Relaxed structures from a DFT study of interstitial H in amorphous In-Ga oxide (In:Ga = 1:1)

They can include metastable forms and reference structures, such as a clean host or a free molecule. Learned potentials proposed many of the starting structures, and made any amorphous part.

A periodic cell (Ga36HIn36O108, charge +1), relaxed in r2SCAN:
181
Lattice="13.2648 0 0 0 13.2648 0 0 0 13.2648" pbc="T T T"
In 3.884 0.265 0.064
Ga 6.958 3.07 0.329
In 3.338 3.396 0.282
O 8.041 4.596 0.256
O 1.235 3.737 0.44
O 8.104 7.53 0.362
Ga 6.979 6.042 0.65
O 7.71 11.874 0.619
O 8.11 1.749 0.837
In 7.515 9.668 0.75
In 12.706 2.576 0.931
O 11.9 8.319 0.933
O 5.338 3.211 1.122
O 9.544 9.603 1.092
O 10.565 2.907 1.292
O 2.902 1.522 1.432
O 3.362 5.21 1.406
In 4.184 10.05 1.354
O 4.557 12.08 1.365
In 0.626 8.521 1.531
O 4.136 8.016 1.553
In 0.925 12.185 1.582
O 10.284 5.493 1.707
In 10.049 7.579 1.682
O 1.959 10.196 1.668
Ga 10.384 11.262 1.695
Ga 6.346 12.16 1.839
O 13.241 0.805 1.962
O 12.286 11.437 2.249
O 9.953 13.006 2.266
In 1.456 4.821 2.437
O 6.464 5.913 2.421
O 0.789 6.754 2.522
O 6.591 10.428 2.521
O 12.941 3.717 2.72
O 6.523 0.407 2.817
In 8.459 1.105 2.834
Ga 10.331 3.948 2.85
In 4.894 4.277 2.873
Ga 2.498 1.738 3.193
In 11.669 0.292 3.264
O 2.893 3.517 3.394
O 10.381 10.258 3.453
In 4.292 7.638 3.583
O 9.091 7.596 3.632
O 4.191 9.903 3.609
O 1.647 12.187 3.587
O 8.964 2.94 3.7
O 0.204 9.242 3.682
Ga 7.343 6.785 3.791
In 2.16 10.162 3.953
Ga 12.157 10.506 3.969
O 5.936 3.019 4.302
O 4.333 5.668 4.32
O 3.541 0.873 4.428
O 6.205 8.06 4.385
O 10.924 4.485 4.523
In 0.438 7.171 4.543
In 5.563 0.937 4.608
O 1.05 1.668 4.622
O 11.379 1.852 4.575
O 2.478 7.979 4.641
In 6.059 10.24 4.595
In 12.829 3.444 4.787
O 1.181 5.177 4.778
Ga 9.642 9.248 4.793
O 12.397 12.206 4.867
Ga 0.769 13.077 4.916
O 8.86 0.535 4.953
O 7.818 5.505 5.037
O 11.774 7.095 5.219
In 9.905 6.095 5.313
O 6.113 12.304 5.319
Ga 9.656 2.203 5.391
Ga 2.936 5.18 5.421
O 8.164 10.244 5.432
Ga 6.914 3.964 5.537
O 11.453 9.842 5.747
O 2.106 10.126 6.048
In 8.069 12.303 6.128
In 2.657 1.631 6.21
O 9.522 8.049 6.299
O 7.995 2.778 6.43
Ga 2.552 8.301 6.539
O 2.756 3.721 6.578
O 1.578 13.075 6.586
O 3.406 6.538 6.717
O 5.803 9.458 6.684
O 4.674 1.531 6.835
O 12.879 3.949 6.919
O 0.807 7.702 6.922
O 5.701 4.413 6.956
In 11.714 8.073 7.032
In 7.729 8.823 7.116
In 11.59 11.39 7.077
O 10.405 2.439 7.203
O 11.961 0.139 7.285
O 9.936 5.359 7.302
Ga 2.067 11.42 7.288
In 5.246 6.372 7.579
O 9.654 12.179 7.59
Ga 11.181 4.051 7.747
O 3.835 11.707 7.723
Ga 1.266 3.823 7.75
O 7.22 6.894 7.842
Ga 4.951 3.054 7.929
Ga 4.793 10.157 7.997
O 6.941 12.164 7.997
O 3.445 8.86 8.103
Ga 10.465 0.794 8.219
O 1.501 2.033 8.185
O 0.397 11.29 8.177
In 5.223 13.248 8.179
Ga 8.064 2.513 8.287
In 0.21 0.337 8.609
Ga 8.617 5.877 8.568
O 12.251 6.739 8.582
Ga 0.806 6.802 8.557
O 11.418 9.586 8.594
O 8.412 9.875 8.747
O 6.303 2.123 8.849
O 1.761 5.245 8.849
O 8.805 0.986 8.958
Ga 8.38 11.796 9.131
O 8.347 4.121 9.232
O 3.836 3.405 9.395
O 9.608 7.186 9.525
O 11.365 4.19 9.563
O 4.825 6.049 9.616
Ga 9.857 9.118 9.576
O 4.167 0.605 9.794
O 11.631 0.932 9.785
In 13.215 9.995 9.816
O 5.03 10.154 9.834
O 1.341 8.029 9.852
Ga 3.298 5.078 10.021
O 1.408 0.13 10.229
In 2.452 1.902 10.229
In 3.233 9.042 10.219
O 9.944 11.465 10.263
In 11.368 6.148 10.394
O 1.865 10.471 10.718
In 5.502 1.751 10.863
O 0.721 2.998 10.867
O 7.591 5.928 10.939
O 7.387 11.553 10.878
In 11.821 2.726 10.961
O 6.976 8.314 11.028
H 9.429 11.11 11.01
Ga 8.122 4.172 11.14
Ga 5.782 6.85 11.104
O 0.058 5.953 11.198
O 12.4 8.64 11.247
Ga 6.298 10.036 11.154
O 12.762 11.59 11.18
O 9.577 9.022 11.413
Ga 1.285 12.048 11.439
O 4.128 7.785 11.502
In 11.098 12.845 11.54
Ga 8.626 7.376 11.622
Ga 0.637 7.619 11.583
O 6.754 3.092 11.725
O 2.717 5.007 11.768
O 9.669 3.368 11.897
O 9.13 0.418 11.973
O 3.642 2 12.032
Ga 0.774 4.458 12.022
O 10.163 6.245 12.123
Ga 7.55 12.804 12.309
O 5.882 0.363 12.406
O 11.561 1.366 12.633
O 12.118 4.102 12.66
In 11.165 9.543 12.671
O 5.542 6.042 12.787
O 5.745 9.973 12.95
O 1.983 12.525 13.049
Ga 9.697 1.817 13.097
O 1.627 7.792 13.058
Ga 10.334 4.691 13.237
In 3.539 6.753 13.24
O 10.857 11.498 13.15

A periodic cell (Ga36HIn36O108, charge +1), relaxed in HSE06:
181
Lattice="13.2648 0 0 0 13.2648 0 0 0 13.2648" pbc="T T T"
In 3.87 0.267 0.068
Ga 6.954 3.072 0.34
In 3.33 3.385 0.297
O 8.008 4.6 0.266
O 1.234 3.734 0.416
O 8.101 7.535 0.374
O 7.688 11.87 0.615
Ga 6.965 6.048 0.657
In 7.508 9.678 0.776
O 8.127 1.771 0.858
In 12.717 2.58 0.931
O 11.879 8.315 0.95
O 5.333 3.221 1.13
O 9.532 9.603 1.103
O 10.588 2.904 1.298
O 4.554 12.069 1.342
O 2.91 1.521 1.441
O 3.352 5.208 1.383
In 4.165 10.048 1.366
In 0.61 8.516 1.535
O 4.111 8.023 1.569
In 0.92 12.17 1.583
O 10.262 5.493 1.673
In 10.037 7.578 1.696
O 1.947 10.181 1.669
Ga 10.41 11.249 1.697
Ga 6.332 12.158 1.835
O 13.21 0.778 1.922
O 12.299 11.402 2.233
O 9.96 12.976 2.3
In 1.48 4.838 2.433
O 6.467 5.92 2.431
O 0.782 6.758 2.525
O 6.593 10.44 2.536
O 13.037 3.68 2.716
O 6.532 0.397 2.818
In 8.467 1.079 2.835
Ga 10.266 3.948 2.822
In 4.903 4.278 2.878
Ga 2.511 1.758 3.2
In 11.677 0.302 3.253
O 2.916 3.53 3.376
O 10.408 10.227 3.458
In 4.295 7.646 3.589
O 9.092 7.587 3.633
O 4.191 9.908 3.612
O 1.662 12.172 3.573
O 8.953 2.917 3.701
O 0.215 9.247 3.699
Ga 7.34 6.784 3.804
In 2.163 10.154 3.958
Ga 12.17 10.515 3.978
O 5.941 3.013 4.316
O 4.327 5.676 4.299
O 3.554 0.895 4.435
O 10.94 4.526 4.438
O 6.204 8.068 4.384
O 11.371 1.865 4.544
In 0.448 7.173 4.539
In 5.567 0.931 4.595
O 1.064 1.658 4.604
O 2.486 7.98 4.649
In 6.057 10.246 4.6
In 12.815 3.449 4.754
O 1.199 5.197 4.769
Ga 9.648 9.255 4.801
O 12.41 12.233 4.824
Ga 0.79 13.071 4.897
O 8.838 0.53 4.965
O 7.833 5.498 5.032
O 11.793 7.104 5.233
In 9.929 6.1 5.293
O 6.123 12.309 5.314
Ga 9.654 2.18 5.388
Ga 2.945 5.191 5.418
O 8.169 10.247 5.436
Ga 6.928 3.958 5.541
O 11.465 9.866 5.771
O 2.137 10.125 6.05
In 8.06 12.302 6.143
In 2.656 1.628 6.212
O 9.53 8.051 6.29
O 8.021 2.801 6.448
Ga 2.559 8.296 6.545
O 2.748 3.716 6.554
O 1.586 13.069 6.57
O 3.443 6.543 6.707
O 5.822 9.496 6.697
O 4.658 1.515 6.863
O 12.886 3.952 6.881
O 0.819 7.705 6.934
O 5.703 4.393 6.961
In 11.737 8.084 7.029
In 7.728 8.814 7.1
In 11.557 11.365 7.139
O 10.455 2.421 7.159
O 11.953 0.091 7.319
O 9.954 5.337 7.266
Ga 2.066 11.42 7.284
In 5.255 6.333 7.602
O 9.629 12.173 7.607
Ga 1.267 3.824 7.724
Ga 11.197 4.032 7.72
O 3.829 11.698 7.748
O 7.222 6.883 7.81
Ga 4.949 3.037 7.939
Ga 4.782 10.144 8.01
O 6.945 12.198 8.016
O 3.442 8.853 8.116
Ga 10.471 0.812 8.224
O 1.485 2.034 8.171
O 0.41 11.283 8.188
In 5.207 13.235 8.193
Ga 8.049 2.543 8.305
Ga 8.635 5.872 8.513
In 0.208 0.335 8.62
Ga 0.802 6.814 8.569
O 12.251 6.758 8.585
O 11.421 9.579 8.609
O 8.424 9.845 8.734
O 1.751 5.25 8.826
O 6.301 2.145 8.872
O 8.831 1.048 8.958
Ga 8.37 11.746 9.136
O 8.34 4.158 9.24
O 3.811 3.417 9.375
O 11.374 4.165 9.537
O 9.614 7.157 9.487
O 4.815 6.053 9.626
Ga 9.856 9.068 9.564
O 4.18 0.633 9.795
O 11.643 0.945 9.782
In 13.213 10.026 9.842
O 5.016 10.146 9.847
O 1.335 8.03 9.868
Ga 3.282 5.085 10.01
O 1.442 0.137 10.207
In 2.457 1.914 10.221
In 3.215 9.05 10.226
O 9.928 11.474 10.272
In 11.354 6.108 10.362
O 1.857 10.476 10.742
In 5.504 1.753 10.881
O 0.726 3.001 10.853
O 7.378 11.529 10.885
In 11.842 2.719 10.953
O 7.564 5.938 10.991
O 6.963 8.316 11.039
H 9.43 11.091 11.011
Ga 5.763 6.862 11.122
O 12.768 11.657 11.146
Ga 8.107 4.192 11.157
O 0.026 5.959 11.203
Ga 6.276 10.027 11.176
O 12.43 8.701 11.283
O 9.588 8.985 11.398
Ga 1.291 12.072 11.434
O 4.103 7.792 11.503
Ga 0.621 7.619 11.587
In 11.081 12.847 11.552
O 6.76 3.081 11.735
O 2.697 5.022 11.746
Ga 8.605 7.369 11.653
O 9.657 3.39 11.909
O 9.12 0.415 11.993
O 3.64 2.004 12.037
Ga 0.783 4.462 12.004
O 10.163 6.234 12.087
Ga 7.541 12.792 12.303
O 5.872 0.353 12.4
O 11.544 1.376 12.616
O 12.122 4.087 12.646
In 11.138 9.518 12.684
O 5.522 6.078 12.809
O 5.746 9.955 12.975
Ga 9.693 1.837 13.087
O 1.601 7.772 13.071
O 10.863 11.473 13.142
O 1.976 12.529 13.055
Ga 10.363 4.702 13.212
In 3.524 6.769 13.248

A periodic cell (Ga36HIn36O108, charge +1), relaxed in r2SCAN:
181
Lattice="13.2648 0 0 0 13.2648 0 0 0 13.2648" pbc="T T T"
Ga 10.24 4.796 0.005
In 3.811 0.269 0.086
Ga 6.939 3.212 0.347
In 3.281 3.401 0.31
O 8.065 4.704 0.356
O 1.159 3.73 0.465
O 7.672 11.957 0.707
O 8.043 1.798 0.751
Ga 7.045 6.183 0.785
In 12.619 2.544 0.867
O 8.12 7.69 0.893
O 11.894 8.298 0.907
In 7.545 9.729 0.873
O 9.61 9.892 0.935
O 5.302 3.253 1.12
O 10.498 2.992 1.184
In 4.133 10.043 1.349
Ga 10.461 11.504 1.348
O 2.851 1.524 1.445
O 3.291 5.216 1.416
O 4.51 12.067 1.368
In 0.617 8.473 1.512
O 4.075 8.022 1.585
O 1.903 10.188 1.637
In 0.819 12.158 1.571
O 10.37 5.594 1.747
O 13.108 0.765 1.92
In 10.106 7.756 1.934
Ga 6.279 12.197 1.908
O 9.952 13.094 2.133
O 12.134 11.423 2.296
In 1.347 4.798 2.427
O 6.364 5.895 2.502
O 0.682 6.719 2.539
O 6.615 10.5 2.611
In 8.413 1.179 2.744
O 12.728 3.695 2.7
O 6.469 0.476 2.821
Ga 10.538 4.006 2.813
In 4.84 4.283 2.884
Ga 2.51 1.727 3.215
In 11.599 0.279 3.31
O 10.519 9.501 3.327
O 2.816 3.525 3.372
O 1.621 12.182 3.53
O 9.094 2.945 3.622
In 4.284 7.612 3.602
O 4.188 9.894 3.594
O 0.241 9.226 3.677
O 9.011 7.422 3.796
Ga 7.271 6.708 3.88
In 2.157 10.156 3.932
Ga 12.079 10.354 3.904
O 5.899 3.021 4.304
O 3.562 0.891 4.449
O 4.284 5.642 4.359
O 6.171 8.036 4.484
O 1.036 1.649 4.578
O 10.963 4.435 4.588
In 0.405 7.164 4.572
O 2.462 7.932 4.639
In 6.038 10.239 4.627
In 5.586 0.948 4.663
O 11.406 1.769 4.694
O 8.833 0.515 4.81
In 12.841 3.386 4.81
O 1.112 5.139 4.764
O 12.395 12.133 4.833
Ga 9.674 9.109 4.875
Ga 0.756 13.061 4.878
O 7.759 5.446 5.139
Ga 9.624 2.172 5.317
In 9.902 6.034 5.287
O 11.755 7.098 5.284
Ga 2.868 5.15 5.424
O 8.221 10.191 5.428
O 6.141 12.304 5.364
Ga 6.842 3.927 5.582
O 11.403 9.853 5.719
O 2.271 10.104 6.021
In 8.118 12.286 6.099
In 2.65 1.605 6.243
O 7.905 2.648 6.386
O 9.533 7.981 6.411
Ga 2.573 8.278 6.537
O 1.655 13.033 6.476
O 2.68 3.689 6.57
O 3.348 6.492 6.744
O 5.841 9.552 6.708
O 4.679 1.518 6.867
O 12.861 3.87 6.937
O 0.815 7.729 6.926
In 11.717 11.482 6.924
O 5.67 4.372 7.019
In 7.687 8.713 7.022
In 11.648 8.097 7.094
O 10.27 2.388 7.217
O 9.918 5.248 7.23
Ga 2.141 11.431 7.221
O 12.171 0.199 7.305
O 9.817 12.352 7.29
In 5.174 6.319 7.634
Ga 11.162 3.969 7.709
Ga 1.235 3.757 7.794
O 7.158 6.839 7.829
O 3.875 11.705 7.762
Ga 4.984 2.997 8
Ga 4.799 10.144 8.036
Ga 10.534 0.727 8.11
O 3.515 8.796 8.119
O 0.501 11.227 8.081
O 7.051 12.256 8.051
O 1.505 1.978 8.23
Ga 8.094 2.467 8.24
In 5.253 13.235 8.2
Ga 8.603 5.792 8.437
Ga 0.818 6.793 8.538
O 11.427 9.737 8.531
O 12.264 6.804 8.612
In 0.195 0.208 8.843
O 8.247 9.624 8.842
O 6.36 2.076 8.889
O 1.731 5.21 8.864
O 8.856 0.954 9.02
O 8.292 4.084 9.178
O 3.868 3.428 9.436
Ga 8.263 12.444 9.437
O 11.363 4.176 9.508
O 9.563 6.969 9.478
H 7.747 9.102 9.529
Ga 9.931 9.901 9.625
O 11.587 1.01 9.739
O 4.772 6.106 9.683
In 0.013 9.998 9.729
O 4.229 0.656 9.804
O 1.386 8.004 9.837
O 5.024 10.184 9.876
O 9.889 11.711 9.948
Ga 3.267 5.089 10.049
O 1.653 0.073 10.218
In 2.465 1.938 10.232
In 3.242 9.028 10.236
In 11.353 6.105 10.361
O 12.805 11.858 10.707
O 1.84 10.41 10.824
In 5.483 1.802 10.929
In 11.793 2.763 10.942
O 0.707 2.998 10.891
O 7.03 8.418 10.919
O 7.257 11.74 10.938
O 7.506 5.958 10.956
Ga 8.072 4.207 11.063
O 0.037 5.984 11.188
Ga 5.803 6.909 11.164
Ga 8.752 7.375 11.155
O 9.649 9.062 11.237
Ga 6.263 10.138 11.23
O 12.497 8.775 11.25
Ga 1.277 12.042 11.425
In 11.02 12.857 11.377
Ga 0.644 7.645 11.567
O 4.184 7.867 11.577
O 6.694 3.206 11.745
O 2.69 5.019 11.795
O 9.599 3.447 11.853
O 9.072 0.426 11.955
Ga 0.718 4.478 12.036
O 3.593 2.017 12.058
O 10.117 6.325 12.085
Ga 7.476 12.904 12.437
O 5.809 0.439 12.498
O 11.49 1.373 12.561
O 12.068 4.144 12.612
In 11.115 9.453 12.649
O 5.619 6.189 12.893
Ga 9.651 1.891 13.026
O 5.787 9.991 13.008
O 11.29 11.521 12.958
O 1.629 7.745 13.057
O 1.889 12.535 13.062
In 3.551 6.749 13.263

A periodic cell (Ga36HIn36O108, charge +1), relaxed in HSE06:
181
Lattice="13.2648 0 0 0 13.2648 0 0 0 13.2648" pbc="T T T"
In 3.8 0.276 0.105
In 3.289 3.389 0.334
O 7.972 4.704 0.266
Ga 6.918 3.178 0.354
O 1.194 3.74 0.407
O 7.659 11.948 0.703
O 8.081 1.839 0.82
Ga 7.008 6.178 0.771
In 12.692 2.555 0.925
O 8.082 7.682 0.927
O 11.854 8.259 0.904
In 7.526 9.718 0.88
O 9.589 9.848 0.943
O 5.294 3.233 1.141
O 4.507 12.047 1.343
O 10.6 2.707 1.423
O 3.318 5.22 1.389
In 4.115 10.035 1.356
Ga 10.458 11.453 1.377
O 2.846 1.53 1.461
In 0.583 8.458 1.513
O 4.088 8.021 1.579
O 1.895 10.15 1.638
In 0.833 12.118 1.579
O 10.269 5.506 1.654
O 13.116 0.707 1.899
In 10.062 7.755 1.92
Ga 6.267 12.18 1.898
O 12.164 11.354 2.244
O 9.925 12.983 2.25
In 1.452 4.834 2.444
O 6.4 5.847 2.505
O 0.712 6.728 2.549
O 6.613 10.495 2.61
O 13.072 3.602 2.717
O 6.464 0.449 2.822
In 8.411 1.124 2.778
Ga 10.249 3.954 2.772
In 4.885 4.261 2.911
Ga 2.498 1.763 3.229
In 11.607 0.326 3.273
O 10.52 9.504 3.332
O 2.897 3.536 3.388
O 1.629 12.134 3.528
In 4.293 7.614 3.591
O 4.191 9.888 3.59
O 8.925 2.944 3.701
O 0.24 9.215 3.687
O 9.04 7.388 3.782
Ga 7.287 6.688 3.876
In 2.161 10.125 3.937
Ga 12.088 10.361 3.885
O 5.897 2.988 4.349
O 4.302 5.655 4.34
O 3.551 0.895 4.448
O 10.981 4.512 4.371
O 6.188 8.031 4.443
In 5.565 0.913 4.647
O 1.036 1.631 4.575
O 11.335 1.819 4.635
In 0.427 7.161 4.576
O 2.486 7.942 4.641
In 6.043 10.22 4.62
In 12.803 3.409 4.748
O 1.159 5.176 4.788
O 12.386 12.163 4.786
O 8.764 0.511 4.854
Ga 9.683 9.118 4.875
Ga 0.775 13.045 4.852
O 7.78 5.432 5.138
In 9.944 6.025 5.279
O 11.789 7.083 5.319
O 6.14 12.277 5.345
Ga 9.573 2.129 5.363
Ga 2.904 5.163 5.429
O 8.224 10.178 5.438
Ga 6.872 3.906 5.59
O 11.415 9.873 5.716
O 2.275 10.108 6.019
In 8.091 12.263 6.123
In 2.636 1.603 6.233
O 9.55 7.979 6.391
O 7.926 2.672 6.462
Ga 2.594 8.284 6.535
O 1.654 13.028 6.462
O 2.697 3.686 6.561
O 3.402 6.508 6.737
O 5.863 9.536 6.714
O 4.646 1.499 6.89
O 12.851 3.866 6.883
O 0.841 7.746 6.922
In 11.706 11.502 6.903
O 5.681 4.35 7.027
In 7.705 8.692 7.023
In 11.662 8.132 7.081
O 10.308 2.352 7.203
O 9.925 5.193 7.202
Ga 2.139 11.432 7.218
O 12.155 0.184 7.324
O 9.803 12.353 7.29
In 5.204 6.288 7.637
Ga 1.23 3.77 7.747
Ga 11.175 3.924 7.707
O 7.18 6.811 7.799
O 3.877 11.699 7.755
Ga 4.956 2.988 7.995
Ga 4.806 10.141 8.026
Ga 10.519 0.717 8.133
O 3.503 8.822 8.123
O 0.507 11.256 8.098
O 7.025 12.291 8.062
O 1.487 1.995 8.218
In 5.214 13.235 8.225
Ga 8.049 2.479 8.315
Ga 8.608 5.742 8.414
Ga 0.832 6.825 8.527
O 11.437 9.765 8.527
O 12.278 6.846 8.592
In 0.189 0.233 8.837
O 1.717 5.226 8.825
O 8.265 9.635 8.818
O 6.319 2.08 8.915
O 8.843 0.964 9.039
O 8.307 4.082 9.253
O 3.839 3.446 9.42
O 9.558 6.944 9.425
Ga 8.242 12.463 9.443
O 11.379 4.156 9.506
H 7.751 9.148 9.513
Ga 9.939 9.95 9.608
O 11.585 1.017 9.748
O 4.771 6.123 9.671
In 0.006 10.045 9.748
O 4.201 0.667 9.819
O 1.386 8.008 9.852
O 5.023 10.205 9.868
Ga 3.256 5.116 10.016
O 9.873 11.747 9.958
In 2.454 1.97 10.23
In 3.232 9.061 10.225
O 1.594 0.138 10.256
In 11.352 6.107 10.281
O 1.85 10.459 10.783
O 12.796 11.871 10.756
In 5.461 1.791 10.947
O 0.702 3.04 10.866
O 7.026 8.449 10.882
O 7.248 11.772 10.944
In 11.827 2.763 10.961
O 7.497 5.992 10.965
Ga 8.744 7.4 11.075
Ga 8.06 4.25 11.173
O 13.248 5.993 11.213
Ga 5.789 6.948 11.155
O 9.67 9.061 11.192
Ga 6.253 10.161 11.227
O 12.527 8.833 11.279
Ga 1.277 12.068 11.432
In 11.012 12.879 11.404
Ga 0.629 7.647 11.562
O 4.163 7.895 11.557
O 6.709 3.154 11.749
O 2.675 5.075 11.751
O 9.624 3.491 11.949
O 9.088 0.462 12.024
Ga 0.753 4.505 12.019
O 10.144 6.376 12.005
O 3.584 2.025 12.066
O 5.809 0.45 12.52
Ga 7.487 12.923 12.452
O 11.521 1.398 12.561
In 11.093 9.44 12.645
O 12.065 4.133 12.676
O 5.59 6.235 12.876
O 5.794 9.986 13.002
O 11.194 11.502 12.95
Ga 9.704 1.912 13.108
O 1.601 7.736 13.062
O 1.905 12.513 13.076
Ga 10.345 4.898 13.152
In 3.535 6.77 13.246

A periodic cell (Ga36HIn36O108, charge -1), relaxed in r2SCAN:
181
Lattice="13.2648 0 0 0 13.2648 0 0 0 13.2648" pbc="T T T"
In 3.876 0.224 0.088
Ga 6.956 3.212 0.328
In 3.301 3.362 0.303
O 8.078 4.715 0.274
O 1.195 3.718 0.446
O 7.633 11.948 0.711
O 8.073 1.864 0.835
Ga 7.088 6.193 0.763
In 3.838 10.02 0.847
O 11.883 8.205 0.897
In 12.669 2.573 0.95
O 8.205 7.644 1.035
In 7.671 9.713 0.999
O 9.703 9.907 0.976
O 5.32 3.251 1.094
Ga 10.519 11.529 1.347
O 4.568 11.923 1.279
O 10.58 2.728 1.444
O 3.339 5.21 1.393
O 4.083 8.06 1.436
O 2.897 1.479 1.454
In 0.59 8.442 1.502
O 1.816 10.189 1.568
In 0.782 12.168 1.558
O 10.317 5.493 1.722
O 13.114 0.749 1.96
In 10.154 7.692 2.005
Ga 6.275 12.107 1.964
O 9.955 13.082 2.148
O 12.137 11.409 2.34
In 1.46 4.808 2.46
O 6.44 5.79 2.467
O 0.723 6.712 2.539
O 13.011 3.644 2.75
O 6.415 0.442 2.808
In 8.373 1.125 2.778
Ga 10.288 3.943 2.834
O 6.874 10.544 2.75
In 4.885 4.256 2.885
Ga 2.505 1.715 3.218
In 11.586 0.31 3.342
O 2.901 3.494 3.37
O 10.555 9.417 3.381
In 4.284 7.661 3.469
O 4.242 9.878 3.538
O 1.641 12.18 3.494
O 8.933 2.933 3.733
O 0.271 9.229 3.655
O 9.044 7.361 3.846
Ga 7.297 6.644 3.862
In 2.228 10.167 3.858
Ga 12.098 10.338 3.936
O 5.911 2.959 4.291
O 4.288 5.684 4.288
O 6.179 7.987 4.319
O 3.531 0.861 4.468
O 10.972 4.481 4.464
O 1.041 1.647 4.591
In 0.44 7.18 4.577
O 2.496 7.948 4.606
In 6.066 10.139 4.634
In 5.548 0.892 4.668
O 11.37 1.823 4.7
O 8.885 0.447 4.797
In 12.837 3.428 4.804
O 1.179 5.18 4.792
O 12.416 12.16 4.848
Ga 9.668 9.078 4.923
Ga 0.803 13.045 4.87
O 7.78 5.39 5.138
In 9.929 6.023 5.339
O 11.792 7.075 5.308
O 6.144 12.25 5.318
Ga 9.6 2.106 5.383
Ga 2.931 5.222 5.443
O 8.23 10.151 5.481
Ga 6.896 3.842 5.551
O 11.441 9.865 5.736
O 2.217 10.154 5.941
In 8.112 12.243 6.085
In 2.629 1.643 6.255
O 7.909 2.555 6.413
O 9.573 7.986 6.471
Ga 2.586 8.339 6.5
O 1.664 13.049 6.489
O 2.72 3.745 6.58
O 3.446 6.572 6.731
O 5.846 9.338 6.669
O 4.66 1.555 6.869
O 12.878 3.895 6.948
O 5.699 4.351 6.939
O 0.844 7.735 6.888
In 11.738 11.489 6.953
In 11.684 8.107 7.104
Ga 2.155 11.423 7.213
O 10.28 2.352 7.27
O 9.955 5.203 7.252
In 7.797 8.838 7.283
O 9.811 12.327 7.291
O 12.139 0.2 7.375
In 5.32 6.338 7.497
O 3.912 11.705 7.681
Ga 1.278 3.832 7.81
Ga 11.188 3.921 7.766
O 7.277 6.849 7.805
Ga 4.77 10.09 7.904
Ga 4.965 3.057 8.004
O 6.99 12.277 7.964
O 3.316 8.963 8.116
O 0.524 11.264 8.088
Ga 10.488 0.677 8.201
O 1.498 2.034 8.227
In 5.229 13.257 8.187
Ga 8.093 2.375 8.281
Ga 8.644 5.753 8.477
Ga 0.898 6.878 8.541
O 12.336 6.822 8.616
O 11.505 9.733 8.552
O 8.405 10.087 8.756
In 0.187 0.236 8.885
O 6.331 2.116 8.894
O 1.803 5.295 8.877
O 8.798 0.836 9.038
O 8.385 4.007 9.187
Ga 8.257 12.075 9.305
O 3.833 3.47 9.431
O 9.598 7.022 9.434
O 5.075 5.826 9.512
O 11.38 4.213 9.559
Ga 9.986 9.919 9.636
O 5.23 9.952 9.639
In 0.065 10.014 9.735
O 4.209 0.653 9.794
O 11.574 1.056 9.789
O 1.399 8.095 9.846
O 9.976 11.74 10.014
Ga 3.386 5.241 10.074
In 2.473 2.016 10.237
O 1.641 0.164 10.268
In 11.397 6.18 10.349
In 3.38 9.155 10.397
O 12.834 11.905 10.698
O 1.846 10.472 10.804
In 5.497 1.774 10.912
O 0.673 3.021 10.891
O 7.6 5.89 10.87
O 7.238 11.64 10.943
In 11.778 2.789 11.009
Ga 5.844 6.76 11.033
O 6.957 8.298 11.02
Ga 8.134 4.146 11.068
O 3.908 7.273 11.145
Ga 8.709 7.43 11.075
O 9.655 9.07 11.239
Ga 6.196 10.05 11.211
O 0.058 6.004 11.259
O 12.517 8.787 11.276
Ga 1.3 12.087 11.433
In 11.049 12.876 11.42
Ga 0.697 7.677 11.549
O 6.73 3.171 11.73
O 2.732 4.893 11.794
O 9.647 3.41 11.936
Ga 0.766 4.479 12.039
O 10.126 6.378 12.04
O 9.13 0.387 12.11
O 3.62 1.969 12.063
O 4.471 10.021 12.115
Ga 7.503 12.83 12.397
O 5.86 0.427 12.475
O 11.549 1.384 12.621
O 12.043 4.165 12.715
In 11.116 9.429 12.662
O 5.673 6.261 12.849
O 1.69 7.809 13.042
H 6.493 9.68 12.992
O 11.398 11.506 12.984
O 1.928 12.511 13.087
Ga 9.716 1.848 13.166
Ga 10.264 4.884 13.194
In 3.573 6.688 13.18
